Relaxed crystal structures

MnNb3O6 (C2/m), relaxed in r2SCAN+U:
{"group": "C2/m", "cell": {"a": 9.664, "b": 10.152, "c": 6.56, "beta": 132.71}, "sites": [["Mn", "4i", 0.0198, 0, 0.2678], ["Nb", "4i", 0.4996, 0, 0.1968], ["Nb", "8j", 0.2219, 0.276, 0.2201], ["O", "4g", 0, 0.1498, 0], ["O", "4h", 0, 0.1463, 0.5], ["O", "8j", 0.1918, 0.364, 0.915], ["O", "8j", 0.1981, 0.3662, 0.4728]]}

MnNb2O6 (R3), relaxed in r2SCAN+U:
{"group": "R3", "cell": {"a": 5.322, "c": 13.926}, "sites": [["Nb", "3a", 0, 0, 0], ["Nb", "3a", 0, 0, 0.5011], ["Mn", "3a", 0, 0, 0.2781], ["O", "9b", 0.0957, 0.3444, 0.0641], ["O", "9b", 0.6683, 0.9538, 0.5675]]}

MnNbSbO6 (P312), relaxed in r2SCAN+U:
{"group": "P312", "cell": {"a": 5.238, "c": 4.621}, "sites": [["Mn", "1a", 0, 0, 0], ["Nb", "1d", "1/3", "2/3", 0.5], ["Sb", "1f", "2/3", "1/3", 0.5], ["O", "6l", 0.3589, 0.0014, 0.2697]]}

Li3MnNbO5 (P-1), relaxed in r2SCAN+U:
{"group": "P-1", "cell": {"a": 5.268, "b": 5.914, "c": 6.952, "alpha": 101.35, "beta": 80.57, "gamma": 72.77}, "sites": [["Nb", "2i", 0.9011, 0.1988, 0.2061], ["Mn", "2i", 0.7026, 0.5992, 0.6096], ["Li", "2i", 0.3219, 0.9036, 0.4063], ["Li", "2i", 0.1223, 0.3044, 0.8235], ["Li", "1d", 0.5, 0, 0], ["Li", "1e", 0.5, 0.5, 0], ["O", "2i", 0.822, 0.1415, 0.9188], ["O", "2i", 0.6171, 0.5313, 0.285], ["O", "2i", -0.0071, 0.2353, 0.4682], ["O", "2i", 0.1784, 0.3392, 0.1088], ["O", "2i", 0.6211, 0.0555, 0.297]]}

MnNbSbO6 (P42nm), relaxed in r2SCAN+U:
{"group": "P4_2nm", "cell": {"a": 4.766, "c": 9.372}, "sites": [["Mn", "2a", 0, 0, 0], ["Nb", "2a", 0, 0, 0.3295], ["Sb", "2a", 0, 0, 0.668], ["O", "4c", 0.3163, 0.3163, 0.0019], ["O", "4c", 0.2964, 0.2964, 0.3205], ["O", "4c", 0.2938, 0.2938, 0.6827]]}

MnTaNbO6 (P42nm), relaxed in r2SCAN+U:
{"group": "P4_2nm", "cell": {"a": 4.778, "c": 9.315}, "sites": [["Mn", "2a", 0, 0, 0], ["Nb", "2a", 0, 0, 0.3324], ["Ta", "2a", 0, 0, 0.6672], ["O", "4c", 0.3146, 0.3146, 0.0005], ["O", "4c", 0.2934, 0.2934, 0.3187], ["O", "4c", 0.293, 0.293, 0.6812]]}

Mn2AlNbO6 (R3), relaxed in r2SCAN+U:
{"group": "R3", "cell": {"a": 5.132, "c": 14.312}, "sites": [["Mn", "3a", 0, 0, 0.36], ["Mn", "3a", 0, 0, 0.638], ["Nb", "3a", 0, 0, 0.1523], ["Al", "3a", 0, 0, 0.851], ["O", "9b", 0.3261, 0.0389, 0.246], ["O", "9b", 0.6936, 0.9793, 0.7607]]}

MnNbSbO6 (P-421m), relaxed in r2SCAN+U:
{"group": "P-42_1m", "cell": {"a": 4.758, "c": 9.398}, "sites": [["Mn", "2c", 0, 0.5, 0.2531], ["Nb", "2c", 0, 0.5, 0.582], ["Sb", "2c", 0, 0.5, 0.9199], ["O", "4e", 0.3166, 0.8166, 0.2473], ["O", "4e", 0.2933, 0.7933, 0.5652], ["O", "4e", 0.2981, 0.7981, 0.9251]]}

MnNbSbO6 (Cmmm), relaxed in r2SCAN+U:
{"group": "Cmmm", "cell": {"a": 6.725, "b": 6.75, "c": 9.336}, "sites": [["Mn", "2a", 0, 0, 0], ["Mn", "2c", 0.5, 0, 0.5], ["Nb", "4k", 0, 0, 0.3326], ["Sb", "4l", 0, 0.5, 0.1677], ["O", "4g", 0.3135, 0, 0], ["O", "8o", 0.2963, 0, 0.3212], ["O", "4j", 0, 0.184, 0.5], ["O", "8n", 0, 0.2065, 0.1809]]}
